Relaxed structures from a DFT study of the etch step (*O)GeF3 + HF(g) → *OH + GeF4(g) (HF breaking the last Ge-O back bond; once the site has reacted with 2 HF; Ge in place of the reacting Si atom; the site also has a dative bond to *OH) on α-cristobalite SiO2(101) with 4.9 single silanols per nm²

They can include metastable forms, forms that only their symmetry keeps from distorting, and reference structures, such as a clean host or a free molecule. Many lattices were held, and may come from another functional. Learned potentials proposed many of the starting structures, and made any amorphous part.

A slab (4 F, 1 Ge, 18 H, 63 O and 31 Si atoms), relaxed in r2SCAN+rVV10 with the first 40 atoms held:
117
Lattice="12.8567 0 0 -2.0524 12.6918 0 0 0 25" pbc="T T F"
H 7.08 2.814 6
H 3.353 5.987 6
H -0.375 9.16 6
H 8.755 12.333 6
H 1.73 0.184 6.474
H 10.859 3.357 6.474
H 7.132 6.53 6.474
H 3.405 9.703 6.474
O 5.86 1.102 7.332
O 2.133 4.275 7.332
O 11.262 7.448 7.332
O 7.535 10.621 7.332
Si 6.589 2.542 7.355
Si 2.862 5.715 7.355
Si -0.866 8.888 7.355
Si 8.264 12.061 7.355
Si 2.254 0.295 7.843
O 9.267 0.518 7.774
Si 11.383 3.467 7.843
O 5.539 3.691 7.774
Si 7.656 6.64 7.843
O 1.812 6.864 7.774
Si 3.929 9.813 7.843
O 10.941 10.037 7.774
O 0 2.816 7.898
O 9.129 5.989 7.898
O 5.402 9.162 7.898
O 1.675 12.335 7.898
Si 5.232 0.017 8.345
O 2.383 1.84 8.29
Si 1.505 3.19 8.345
O 11.512 5.013 8.29
Si 10.634 6.363 8.345
O 7.785 8.186 8.29
Si 6.907 9.536 8.345
O 4.058 11.358 8.29
O 7.806 2.577 8.414
O 4.078 5.75 8.414
O 0.351 8.923 8.414
O 9.481 12.096 8.414
Si 5.369 4.896 8.833
Si 9.109 1.723 8.852
O 10.409 2.679 8.867
O 6.684 5.834 8.874
Si 1.65 8.065 8.855
O 2.956 9.017 8.865
Si 10.779 11.237 8.853
O -0.771 12.191 8.866
O 5.275 0.624 9.847
O 1.524 3.841 9.817
O 10.672 6.964 9.843
O 6.979 10.162 9.825
O 5.069 4.312 10.313
O 1.452 7.493 10.35
O 10.568 10.667 10.346
O 8.941 1.174 10.365
O 5.674 8.347 11.238
Si 4.676 0.448 11.336
O 0.174 2.128 11.275
Si 0.912 3.571 11.279
O 9.355 5.263 11.35
Si 10.097 6.707 11.328
Si 6.371 9.805 11.269
O 1.991 11.665 11.471
O 3.519 1.578 11.551
O 5.272 10.975 11.564
O -0.134 4.733 11.661
O 9.044 7.877 11.68
O 7.18 3.841 11.801
Si 5.702 4.463 11.775
Si 9.418 1.324 11.902
Si 2 7.664 11.868
O -0.226 10.246 11.944
Si -1.722 10.836 11.857
O 3.482 7.034 11.985
O 10.905 0.752 12.109
H 5.975 12.313 12.169
O 2.134 3.651 12.348
O 5.806 5.965 12.312
O 2.128 9.213 12.296
O -1.638 12.393 12.285
O 5.807 0.784 12.437
Si 12.462 1.089 12.393
Si 8.643 4.241 12.371
O 11.276 6.762 12.427
Si 5.008 7.374 12.36
O 7.536 9.905 12.38
Si 1.275 10.579 12.445
H 4.746 10.841 12.379
O 9.432 2.832 12.459
O 8.329 0.394 12.743
Si 3.36 2.682 12.722
O 4.784 3.555 12.816
Si -0.278 5.873 12.815
O 1.003 6.855 12.841
Si 8.846 9.045 12.791
O 10.14 10.015 12.833
H 5.783 2.94 13.662
O 8.61 4.971 13.821
O 5.093 8.056 13.819
O -0.218 1.778 13.857
Ge 6.589 0.447 13.984
O 1.186 11.117 13.963
F 4.477 11.373 13.951
O 3.035 2.065 14.173
F 6.547 2.549 14.189
H 5.958 8.239 14.206
O 8.491 8.405 14.238
H 0.654 1.697 14.267
H -0.523 4.235 14.317
O -0.47 5.196 14.267
H 1.984 11.384 14.432
H 8.944 7.596 14.496
H 3.673 1.45 14.578
H 8.403 4.427 14.587
F 5.109 0.527 14.969
F 7.723 0.663 15.25

A slab (4 F, 1 Ge, 18 H, 63 O and 31 Si atoms), relaxed in r2SCAN+rVV10 with the first 40 atoms held:
117
Lattice="12.8567 0 0 -2.0524 12.6918 0 0 0 25" pbc="T T F"
H 7.08 2.814 6
H 3.353 5.987 6
H -0.375 9.16 6
H 8.755 12.333 6
H 1.73 0.184 6.474
H 10.859 3.357 6.474
H 7.132 6.53 6.474
H 3.405 9.703 6.474
O 5.86 1.102 7.332
O 2.133 4.275 7.332
O 11.262 7.448 7.332
O 7.535 10.621 7.332
Si 6.589 2.542 7.355
Si 2.862 5.715 7.355
Si -0.866 8.888 7.355
Si 8.264 12.061 7.355
Si 2.254 0.295 7.843
O 9.267 0.518 7.774
Si 11.383 3.467 7.843
O 5.539 3.691 7.774
Si 7.656 6.64 7.843
O 1.812 6.864 7.774
Si 3.929 9.813 7.843
O 10.941 10.037 7.774
O 0 2.816 7.898
O 9.129 5.989 7.898
O 5.402 9.162 7.898
O 1.675 12.335 7.898
Si 5.232 0.017 8.345
O 2.383 1.84 8.29
Si 1.505 3.19 8.345
O 11.512 5.013 8.29
Si 10.634 6.363 8.345
O 7.785 8.186 8.29
Si 6.907 9.536 8.345
O 4.058 11.358 8.29
O 7.806 2.577 8.414
O 4.078 5.75 8.414
O 0.351 8.923 8.414
O 9.481 12.096 8.414
Si 5.37 4.896 8.839
Si 9.108 1.719 8.854
O 10.408 2.675 8.869
O 6.684 5.837 8.869
Si 1.652 8.065 8.855
O 2.953 9.026 8.863
Si 10.782 11.239 8.852
O -0.768 12.192 8.865
O 5.23 0.655 9.837
O 1.527 3.84 9.817
O 6.987 10.163 9.823
O 10.649 6.935 9.855
O 5.08 4.31 10.311
O 10.6 10.672 10.349
O 8.923 1.152 10.365
O 1.477 7.497 10.35
O 0.104 2.151 11.223
Si 4.649 0.541 11.33
Si 0.856 3.587 11.258
Si 10.042 6.702 11.335
O 5.646 8.416 11.28
Si 6.391 9.846 11.281
O 9.227 5.297 11.373
O 3.497 1.632 11.602
O -0.179 4.774 11.598
O 5.33 11.058 11.56
O 9.043 7.926 11.664
O 2.134 11.742 11.653
O 7.1 3.749 11.83
Si 5.645 4.478 11.811
Si 9.441 1.329 11.891
Si 2.01 7.675 11.874
O -0.158 10.336 11.937
Si -1.678 10.87 11.853
O 3.49 7.041 12.025
O 10.912 0.732 12.101
H 6.339 1.856 12.059
O 5.862 6.004 12.25
H 6.026 12.286 12.245
O 5.921 1.012 12.327
O 2.154 9.231 12.284
H 4.727 10.95 12.323
O -1.614 12.431 12.265
Si 12.461 1.111 12.371
O 9.455 2.857 12.37
O 2.011 3.635 12.386
Si 8.569 4.215 12.378
O 11.218 6.739 12.442
Si 5.025 7.385 12.379
O 7.572 9.957 12.375
Si 1.33 10.603 12.51
O 8.382 0.398 12.789
Si 3.309 2.769 12.772
O 4.639 3.698 12.802
Si -0.301 5.882 12.788
O 0.965 6.89 12.816
Si 8.88 9.088 12.784
O 10.196 10.033 12.827
O -0.218 1.814 13.825
O 8.531 4.9 13.843
F 4.322 11.618 13.795
O 5.132 8.018 13.859
F 7.226 2.317 14.144
O 1.221 11.058 14.051
Ge 6.855 0.603 14.167
H 0.657 1.761 14.236
O 2.989 2.105 14.204
O -0.425 5.182 14.235
H 6.005 8.158 14.246
O 8.524 8.457 14.234
H -0.566 4.231 14.276
H 9.023 7.691 14.534
H 2.022 11.359 14.495
H 8.207 4.338 14.556
H 3.719 1.65 14.658
F 5.29 0.835 14.959
F 7.885 0.187 15.474

A slab (4 F, 1 Ge, 18 H, 63 O and 31 Si atoms), relaxed in r2SCAN+rVV10 with the first 40 atoms held:
117
Lattice="12.8567 0 0 -2.0524 12.6918 0 0 0 25" pbc="T T F"
H 7.08 2.814 6
H 3.353 5.987 6
H -0.375 9.16 6
H 8.755 12.333 6
H 1.73 0.184 6.474
H 10.859 3.357 6.474
H 7.132 6.53 6.474
H 3.405 9.703 6.474
O 5.86 1.102 7.332
O 2.133 4.275 7.332
O 11.262 7.448 7.332
O 7.535 10.621 7.332
Si 6.589 2.542 7.355
Si 2.862 5.715 7.355
Si -0.866 8.888 7.355
Si 8.264 12.061 7.355
Si 2.254 0.295 7.843
O 9.267 0.518 7.774
Si 11.383 3.467 7.843
O 5.539 3.691 7.774
Si 7.656 6.64 7.843
O 1.812 6.864 7.774
Si 3.929 9.813 7.843
O 10.941 10.037 7.774
O 0 2.816 7.898
O 9.129 5.989 7.898
O 5.402 9.162 7.898
O 1.675 12.335 7.898
Si 5.232 0.017 8.345
O 2.383 1.84 8.29
Si 1.505 3.19 8.345
O 11.512 5.013 8.29
Si 10.634 6.363 8.345
O 7.785 8.186 8.29
Si 6.907 9.536 8.345
O 4.058 11.358 8.29
O 7.806 2.577 8.414
O 4.078 5.75 8.414
O 0.351 8.923 8.414
O 9.481 12.096 8.414
Si 9.11 1.724 8.85
Si 5.375 4.89 8.85
Si 10.782 11.239 8.846
O 10.409 2.68 8.866
O 6.681 5.844 8.868
Si 1.649 8.065 8.856
O 2.955 9.021 8.866
O -0.77 12.193 8.867
O 5.209 0.653 9.829
O 1.537 3.857 9.807
O 10.656 6.973 9.837
O 6.944 10.152 9.839
O 5.164 4.277 10.329
O 10.58 10.66 10.334
O 8.96 1.173 10.367
O 1.44 7.505 10.353
O 0.118 2.158 11.205
Si 0.865 3.595 11.242
Si 4.667 0.514 11.339
O 9.27 5.302 11.327
Si 10.045 6.73 11.307
O 5.598 8.425 11.323
Si 6.386 9.827 11.314
O 3.485 1.585 11.632
O -0.176 4.777 11.579
O 2.093 11.697 11.578
O 9.029 7.929 11.658
O 5.337 11.042 11.677
Si -1.68 10.866 11.826
Si 9.478 1.375 11.884
Si 5.669 4.443 11.856
Si 1.99 7.654 11.873
O -0.179 10.283 11.902
O 7.149 3.816 12.034
O 3.465 7.014 11.979
O 10.939 0.755 12.12
O -1.585 12.43 12.217
O 5.916 0.907 12.287
O 5.83 5.988 12.265
O 2.132 9.204 12.316
H 6.096 12.319 12.301
Si 12.499 1.113 12.356
O 9.521 2.9 12.383
O 2.021 3.649 12.367
Si 8.648 4.263 12.401
O 11.223 6.778 12.41
Si 4.989 7.359 12.395
O 7.585 9.942 12.387
H 4.74 10.823 12.406
Si 1.303 10.588 12.466
O 8.416 0.469 12.794
Si 3.301 2.75 12.761
O 4.638 3.663 12.822
Si -0.332 5.884 12.76
O 0.966 6.845 12.831
Si 8.903 9.083 12.786
O 10.189 10.066 12.822
Ge 6.664 0.729 13.834
O -0.123 1.791 13.815
O 8.667 4.949 13.89
O 5.125 7.978 13.875
O 1.173 11.082 13.999
H 0.78 1.74 14.169
O 2.905 2.134 14.206
O -0.669 5.16 14.172
O 8.728 8.322 14.2
H -0.323 4.274 14.325
H 9.529 5.198 14.25
F 4.876 11.771 14.293
H 5.675 7.454 14.484
H 1.921 11.485 14.451
F 7.445 2.04 14.597
H 3.603 1.643 14.668
H 7.456 5.776 14.693
F 5.188 0.799 14.823
H 8.517 8.812 14.998
F 6.764 6.186 15.203

A slab (4 F, 1 Ge, 18 H, 63 O and 31 Si atoms), relaxed in r2SCAN+rVV10 with the first 40 atoms held:
117
Lattice="12.8567 0 0 -2.0524 12.6918 0 0 0 25" pbc="T T F"
H 7.08 2.814 6
H 3.353 5.987 6
H -0.375 9.16 6
H 8.755 12.333 6
H 1.73 0.184 6.474
H 10.859 3.357 6.474
H 7.132 6.53 6.474
H 3.405 9.703 6.474
O 5.86 1.102 7.332
O 2.133 4.275 7.332
O 11.262 7.448 7.332
O 7.535 10.621 7.332
Si 6.589 2.542 7.355
Si 2.862 5.715 7.355
Si -0.866 8.888 7.355
Si 8.264 12.061 7.355
Si 2.254 0.295 7.843
O 9.267 0.518 7.774
Si 11.383 3.467 7.843
O 5.539 3.691 7.774
Si 7.656 6.64 7.843
O 1.812 6.864 7.774
Si 3.929 9.813 7.843
O 10.941 10.037 7.774
O 0 2.816 7.898
O 9.129 5.989 7.898
O 5.402 9.162 7.898
O 1.675 12.335 7.898
Si 5.232 0.017 8.345
O 2.383 1.84 8.29
Si 1.505 3.19 8.345
O 11.512 5.013 8.29
Si 10.634 6.363 8.345
O 7.785 8.186 8.29
Si 6.907 9.536 8.345
O 4.058 11.358 8.29
O 7.806 2.577 8.414
O 4.078 5.75 8.414
O 0.351 8.923 8.414
O 9.481 12.096 8.414
Si 9.109 1.724 8.847
Si 5.371 4.891 8.844
O 10.41 2.677 8.867
O 6.682 5.838 8.87
Si 1.651 8.066 8.852
O 2.956 9.022 8.865
Si 10.78 11.238 8.852
O -0.771 12.191 8.867
O 5.236 0.653 9.828
O 1.526 3.847 9.815
O 10.684 6.953 9.845
O 6.949 10.183 9.826
O 5.115 4.295 10.328
O 1.466 7.497 10.348
O 10.577 10.659 10.343
O 8.939 1.163 10.357
O 5.7 8.345 11.226
Si 4.692 0.494 11.335
O 0.21 2.121 11.271
Si 0.915 3.58 11.28
O 9.352 5.239 11.337
Si 10.103 6.675 11.324
Si 6.414 9.789 11.289
O 2.046 11.701 11.525
O 3.552 1.609 11.632
O -0.139 4.739 11.656
O 9.06 7.856 11.669
O 5.329 10.949 11.715
Si 5.712 4.439 11.817
Si -1.686 10.823 11.843
Si 9.486 1.344 11.865
O 7.178 3.778 11.891
Si 2.03 7.667 11.858
O -0.178 10.253 11.903
O 10.955 0.728 12.041
O 3.511 7.032 11.971
O 5.936 0.83 12.306
O 5.862 5.969 12.289
Si 5.043 7.358 12.343
O 2.177 9.222 12.281
H 6.123 12.253 12.289
O -1.597 12.377 12.273
Si 12.5 1.073 12.377
O 9.51 2.85 12.404
O 2.117 3.672 12.357
Si 8.653 4.23 12.391
O 11.275 6.737 12.433
O 7.606 9.893 12.366
Si 1.309 10.579 12.438
H 4.815 10.723 12.505
O 8.449 0.4 12.777
Si 3.362 2.747 12.776
Si -0.254 5.881 12.814
O 1.019 6.876 12.828
Si 8.903 9.016 12.788
O 10.204 9.979 12.828
O 4.729 3.657 12.868
Ge 6.736 0.71 13.832
O 8.635 4.966 13.83
O 5.124 8.072 13.793
O -0.238 1.735 13.853
O 1.197 11.076 13.973
O 2.991 2.141 14.225
H 5.977 8.114 14.243
O 8.551 8.374 14.235
H 0.64 1.764 14.257
O -0.353 5.235 14.287
F 4.905 11.756 14.331
H 5.485 4.129 14.439
H 12.061 4.388 14.393
H 7.914 4.717 14.43
F 7.559 2.061 14.489
H 8.951 7.525 14.453
H 1.986 11.206 14.506
H 3.675 1.609 14.663
F 5.323 0.901 14.881
F 6.097 4.526 15.034

A slab (4 F, 1 Ge, 18 H, 63 O and 31 Si atoms), relaxed in r2SCAN+rVV10 with the first 40 atoms held:
117
Lattice="12.8567 0 0 -2.0524 12.6918 0 0 0 25" pbc="T T F"
H 7.08 2.814 6
H 3.353 5.987 6
H -0.375 9.16 6
H 8.755 12.333 6
H 1.73 0.184 6.474
H 10.859 3.357 6.474
H 7.132 6.53 6.474
H 3.405 9.703 6.474
O 5.86 1.102 7.332
O 2.133 4.275 7.332
O 11.262 7.448 7.332
O 7.535 10.621 7.332
Si 6.589 2.542 7.355
Si 2.862 5.715 7.355
Si -0.866 8.888 7.355
Si 8.264 12.061 7.355
Si 2.254 0.295 7.843
O 9.267 0.518 7.774
Si 11.383 3.467 7.843
O 5.539 3.691 7.774
Si 7.656 6.64 7.843
O 1.812 6.864 7.774
Si 3.929 9.813 7.843
O 10.941 10.037 7.774
O 0 2.816 7.898
O 9.129 5.989 7.898
O 5.402 9.162 7.898
O 1.675 12.335 7.898
Si 5.232 0.017 8.345
O 2.383 1.84 8.29
Si 1.505 3.19 8.345
O 11.512 5.013 8.29
Si 10.634 6.363 8.345
O 7.785 8.186 8.29
Si 6.907 9.536 8.345
O 4.058 11.358 8.29
O 7.806 2.577 8.414
O 4.078 5.75 8.414
O 0.351 8.923 8.414
O 9.481 12.096 8.414
Si 9.11 1.724 8.844
Si 10.78 11.237 8.849
O 10.409 2.679 8.867
Si 5.379 4.892 8.857
O 6.681 5.849 8.864
Si 1.648 8.065 8.852
O 2.955 9.019 8.867
O -0.771 12.19 8.868
O 5.217 0.639 9.838
O 1.521 3.838 9.817
O 10.673 6.991 9.827
O 6.93 10.17 9.833
O 8.951 1.144 10.349
O 1.428 7.497 10.346
O 10.56 10.654 10.336
O 5.208 4.317 10.356
O 0.099 2.133 11.226
O 9.244 5.287 11.23
Si 4.629 0.504 11.334
Si 0.845 3.573 11.252
Si 10.016 6.716 11.268
O 5.583 8.406 11.265
Si 6.354 9.822 11.293
O 2.015 11.695 11.541
O 3.462 1.6 11.595
O -0.2 4.76 11.578
O 8.984 7.904 11.611
O 5.298 11.028 11.679
Si -1.73 10.831 11.843
Si 9.463 1.363 11.863
Si 5.678 4.481 11.903
Si 1.954 7.651 11.87
O -0.225 10.262 11.929
O 3.43 7.016 12
O 10.91 0.726 12.128
O 7.162 3.877 12.125
O 5.844 0.87 12.337
O 9.524 2.893 12.321
O 5.799 6.03 12.33
O 2.106 9.203 12.305
H 6.041 12.322 12.282
O -1.633 12.39 12.252
Si 12.47 1.086 12.375
O 1.996 3.638 12.381
Si 8.698 4.286 12.389
O 11.172 6.757 12.398
Si 4.95 7.394 12.379
O 7.539 9.918 12.381
H 4.705 10.794 12.408
Si 1.266 10.579 12.455
Si 3.293 2.745 12.749
Si -0.373 5.876 12.745
O 8.372 0.474 12.767
O 4.622 3.662 12.804
O 0.92 6.846 12.821
Si 8.84 9.032 12.77
O 10.139 9.999 12.819
Ge 6.677 0.775 13.844
O -0.156 1.765 13.833
O 8.931 4.992 13.836
O 4.99 8.126 13.823
O 1.182 11.077 13.992
H 0.743 1.699 14.194
O 2.917 2.097 14.185
H 9.832 4.934 14.187
O -0.726 5.158 14.161
O 8.53 8.342 14.201
H 8.756 7.411 14.316
H 5.813 8.124 14.323
F 4.857 11.827 14.347
H -0.285 4.327 14.372
F 7.549 2.117 14.51
H 1.963 11.045 14.551
H 3.634 1.653 14.664
F 5.32 1.019 14.941
H 6.787 3.708 15.037
F 6.253 4.462 15.142

A slab (4 F, 1 Ge, 18 H, 63 O and 31 Si atoms), relaxed in r2SCAN+rVV10 with the first 40 atoms held:
117
Lattice="12.8567 0 0 -2.0524 12.6918 0 0 0 25" pbc="T T F"
H 7.08 2.814 6
H 3.353 5.987 6
H -0.375 9.16 6
H 8.755 12.333 6
H 1.73 0.184 6.474
H 10.859 3.357 6.474
H 7.132 6.53 6.474
H 3.405 9.703 6.474
O 5.86 1.102 7.332
O 2.133 4.275 7.332
O 11.262 7.448 7.332
O 7.535 10.621 7.332
Si 6.589 2.542 7.355
Si 2.862 5.715 7.355
Si -0.866 8.888 7.355
Si 8.264 12.061 7.355
Si 2.254 0.295 7.843
O 9.267 0.518 7.774
Si 11.383 3.467 7.843
O 5.539 3.691 7.774
Si 7.656 6.64 7.843
O 1.812 6.864 7.774
Si 3.929 9.813 7.843
O 10.941 10.037 7.774
O 0 2.816 7.898
O 9.129 5.989 7.898
O 5.402 9.162 7.898
O 1.675 12.335 7.898
Si 5.232 0.017 8.345
O 2.383 1.84 8.29
Si 1.505 3.19 8.345
O 11.512 5.013 8.29
Si 10.634 6.363 8.345
O 7.785 8.186 8.29
Si 6.907 9.536 8.345
O 4.058 11.358 8.29
O 7.806 2.577 8.414
O 4.078 5.75 8.414
O 0.351 8.923 8.414
O 9.481 12.096 8.414
Si 9.111 1.725 8.84
Si 5.373 4.891 8.849
Si 1.651 8.066 8.85
Si 10.78 11.237 8.848
O 10.409 2.681 8.867
O 6.682 5.842 8.867
O 2.955 9.023 8.867
O -0.771 12.19 8.867
O 5.256 0.644 9.839
O 1.502 3.845 9.815
O 10.674 6.955 9.844
O 6.933 10.165 9.836
O 8.956 1.135 10.338
O 5.136 4.3 10.331
O 1.462 7.494 10.344
O 10.567 10.648 10.334
O 0.125 2.134 11.249
Si 4.66 0.499 11.332
Si 0.857 3.581 11.267
O 9.263 5.281 11.318
Si 10.053 6.696 11.31
O 5.636 8.371 11.274
Si 6.373 9.803 11.3
O 1.989 11.703 11.468
O 3.505 1.606 11.583
O -0.185 4.758 11.633
O 9.034 7.904 11.634
O 5.297 10.989 11.694
Si 9.48 1.348 11.847
Si -1.708 10.827 11.834
Si 5.673 4.429 11.85
Si 2 7.662 11.862
O -0.21 10.228 11.922
O 7.14 3.756 11.957
O 3.474 7.021 12.009
O 10.926 0.706 12.099
O -1.602 12.386 12.236
O 9.524 2.877 12.315
O 5.84 5.969 12.295
O 2.146 9.22 12.285
H 4.616 10.735 12.331
H 6.012 12.297 12.253
O 5.843 0.779 12.394
Si 12.481 1.073 12.376
O 2.04 3.644 12.36
Si 8.631 4.235 12.381
O 11.211 6.735 12.436
Si 5.008 7.346 12.379
O 7.564 9.918 12.379
Si 1.291 10.59 12.407
O 8.383 0.44 12.731
Si 3.312 2.735 12.743
O 4.651 3.643 12.823
Si -0.306 5.889 12.799
O 0.96 6.894 12.822
Si 8.869 9.041 12.776
O 10.167 10.011 12.83
Ge 6.79 0.909 13.84
O 8.674 4.956 13.83
O 5.087 8.033 13.841
O -0.207 1.721 13.851
O 1.355 11.204 13.907
H 0.694 1.8 14.198
O 2.911 2.075 14.168
O 8.538 8.367 14.213
O -0.392 5.241 14.273
H 5.944 8.093 14.281
F 7.827 2.173 14.407
H 11.97 4.424 14.389
H 8.924 7.502 14.399
H 8.027 4.635 14.479
H 3.62 1.627 14.649
F 4.87 12.072 14.602
H 1.141 10.644 14.656
F 5.511 1.587 14.889
H 6.03 3.357 15.199
F 6.309 4.249 15.277

A slab (3 F, 1 Ge, 17 H, 63 O and 31 Si atoms), relaxed in r2SCAN+rVV10 with the first 40 atoms held:
115
Lattice="12.8567 0 0 -2.0524 12.6918 0 0 0 25" pbc="T T F"
H 7.08 2.814 6
H 3.353 5.987 6
H -0.375 9.16 6
H 8.755 12.333 6
H 1.73 0.184 6.474
H 10.859 3.357 6.474
H 7.132 6.53 6.474
H 3.405 9.703 6.474
O 5.86 1.102 7.332
O 2.133 4.275 7.332
O 11.262 7.448 7.332
O 7.535 10.621 7.332
Si 6.589 2.542 7.355
Si 2.862 5.715 7.355
Si -0.866 8.888 7.355
Si 8.264 12.061 7.355
Si 2.254 0.295 7.843
O 9.267 0.518 7.774
Si 11.383 3.467 7.843
O 5.539 3.691 7.774
Si 7.656 6.64 7.843
O 1.812 6.864 7.774
Si 3.929 9.813 7.843
O 10.941 10.037 7.774
O 0 2.816 7.898
O 9.129 5.989 7.898
O 5.402 9.162 7.898
O 1.675 12.335 7.898
Si 5.232 0.017 8.345
O 2.383 1.84 8.29
Si 1.505 3.19 8.345
O 11.512 5.013 8.29
Si 10.634 6.363 8.345
O 7.785 8.186 8.29
Si 6.907 9.536 8.345
O 4.058 11.358 8.29
O 7.806 2.577 8.414
O 4.078 5.75 8.414
O 0.351 8.923 8.414
O 9.481 12.096 8.414
Si 9.109 1.723 8.845
Si 5.373 4.892 8.849
O 10.408 2.679 8.868
O 6.682 5.841 8.867
Si 1.651 8.066 8.85
O 2.956 9.022 8.866
Si 10.781 11.239 8.85
O -0.77 12.191 8.867
O 5.23 0.651 9.831
O 1.521 3.85 9.811
O 10.674 6.949 9.848
O 6.942 10.169 9.833
O 8.945 1.145 10.348
O 5.136 4.31 10.336
O 1.455 7.497 10.345
O 10.578 10.665 10.344
O 0.12 2.143 11.221
Si 4.655 0.509 11.33
Si 0.864 3.584 11.255
O 9.259 5.301 11.347
Si 10.069 6.706 11.323
O 5.67 8.36 11.266
Si 6.388 9.803 11.297
O 2.046 11.699 11.528
O 3.483 1.595 11.596
O -0.177 4.763 11.608
O 9.059 7.919 11.65
O 5.309 10.982 11.693
Si -1.695 10.856 11.845
Si 9.465 1.347 11.862
Si 5.671 4.432 11.856
Si 2.003 7.663 11.86
O -0.191 10.282 11.928
O 7.146 3.782 11.958
O 3.48 7.024 11.987
O 10.923 0.722 12.094
O 5.873 0.873 12.326
O 5.828 5.968 12.327
O 2.158 9.218 12.282
H 6.059 12.29 12.3
O -1.605 12.415 12.255
Si 12.475 1.1 12.363
O 9.509 2.87 12.35
O 2.034 3.641 12.363
Si 8.636 4.238 12.391
O 11.233 6.741 12.443
Si 5.009 7.356 12.369
O 7.575 9.922 12.382
Si 1.306 10.585 12.446
H 4.713 10.747 12.418
O 8.394 0.445 12.773
Si 3.307 2.733 12.753
O 4.652 3.638 12.826
Si -0.292 5.875 12.793
O 0.973 6.883 12.821
Si 8.888 9.062 12.786
O 10.182 10.033 12.836
Ge 6.691 0.8 13.843
O -0.204 1.795 13.822
O 5.068 8.07 13.823
O 8.711 4.934 13.855
O 1.234 11.076 13.987
H 0.692 1.79 14.194
O 2.915 2.087 14.184
O -0.409 5.178 14.243
H 5.928 8.17 14.249
O 8.551 8.404 14.229
H -0.6 4.235 14.277
F 4.849 11.849 14.358
F 7.571 2.14 14.478
H 9.009 7.59 14.467
H 2.02 11.035 14.538
H 8.422 4.392 14.596
H 3.62 1.616 14.654
F 5.329 1.054 14.931

A slab (3 F, 1 Ge, 17 H, 63 O and 31 Si atoms), relaxed in r2SCAN+rVV10 with the first 40 atoms held:
115
Lattice="12.8567 0 0 -2.0524 12.6918 0 0 0 25" pbc="T T F"
H 7.08 2.814 6
H 3.353 5.987 6
H -0.375 9.16 6
H 8.755 12.333 6
H 1.73 0.184 6.474
H 10.859 3.357 6.474
H 7.132 6.53 6.474
H 3.405 9.703 6.474
O 5.86 1.102 7.332
O 2.133 4.275 7.332
O 11.262 7.448 7.332
O 7.535 10.621 7.332
Si 6.589 2.542 7.355
Si 2.862 5.715 7.355
Si -0.866 8.888 7.355
Si 8.264 12.061 7.355
Si 2.254 0.295 7.843
O 9.267 0.518 7.774
Si 11.383 3.467 7.843
O 5.539 3.691 7.774
Si 7.656 6.64 7.843
O 1.812 6.864 7.774
Si 3.929 9.813 7.843
O 10.941 10.037 7.774
O 0 2.816 7.898
O 9.129 5.989 7.898
O 5.402 9.162 7.898
O 1.675 12.335 7.898
Si 5.232 0.017 8.345
O 2.383 1.84 8.29
Si 1.505 3.19 8.345
O 11.512 5.013 8.29
Si 10.634 6.363 8.345
O 7.785 8.186 8.29
Si 6.907 9.536 8.345
O 4.058 11.358 8.29
O 7.806 2.577 8.414
O 4.078 5.75 8.414
O 0.351 8.923 8.414
O 9.481 12.096 8.414
Si 9.11 1.724 8.847
Si 10.78 11.237 8.849
O 10.41 2.678 8.867
Si 5.378 4.892 8.855
O 6.682 5.847 8.866
Si 1.649 8.066 8.855
O 2.955 9.02 8.867
O -0.771 12.191 8.868
O 5.208 0.644 9.833
O 1.527 3.843 9.815
O 10.669 6.982 9.832
O 6.935 10.176 9.829
O 10.564 10.655 10.337
O 8.95 1.158 10.356
O 5.192 4.314 10.354
O 1.441 7.503 10.352
O 0.12 2.135 11.226
Si 4.646 0.513 11.337
Si 0.855 3.579 11.251
O 9.255 5.278 11.252
Si 10.023 6.709 11.28
O 5.611 8.389 11.252
Si 6.357 9.818 11.285
O 3.481 1.608 11.613
O -0.193 4.76 11.582
O 8.992 7.899 11.625
O 2.034 11.708 11.573
O 5.289 11.007 11.669
Si -1.724 10.832 11.844
Si 9.464 1.362 11.873
Si 5.678 4.476 11.892
Si 1.961 7.666 11.88
O -0.22 10.258 11.931
O 3.441 7.037 12.019
O 10.92 0.738 12.118
O 7.159 3.871 12.103
O 5.885 0.89 12.304
O 5.8 6.02 12.337
O 2.101 9.215 12.319
H 6.072 12.308 12.283
O -1.627 12.392 12.252
Si 12.479 1.09 12.371
O 9.513 2.886 12.359
O 2.01 3.651 12.377
Si 8.687 4.28 12.404
O 11.183 6.756 12.406
Si 4.968 7.398 12.378
O 7.54 9.921 12.376
H 4.726 10.783 12.425
Si 1.264 10.594 12.473
O 8.395 0.452 12.776
Si 3.3 2.758 12.758
O 4.633 3.675 12.827
Si -0.361 5.876 12.752
O 0.931 6.848 12.824
Si 8.842 9.039 12.77
O 10.143 10.003 12.819
Ge 6.657 0.714 13.839
O -0.149 1.77 13.83
O 8.878 5.002 13.849
O 5.038 8.128 13.821
O 1.145 11.09 14.006
H 0.751 1.705 14.188
O 2.918 2.124 14.199
O -0.697 5.156 14.169
H 5.898 8.228 14.248
O 8.506 8.363 14.205
H 9.749 4.891 14.256
F 4.867 11.754 14.294
H -0.27 4.313 14.362
H 8.808 7.46 14.36
H 1.894 11.501 14.45
F 7.458 2.017 14.596
H 3.624 1.64 14.655
F 5.199 0.797 14.852
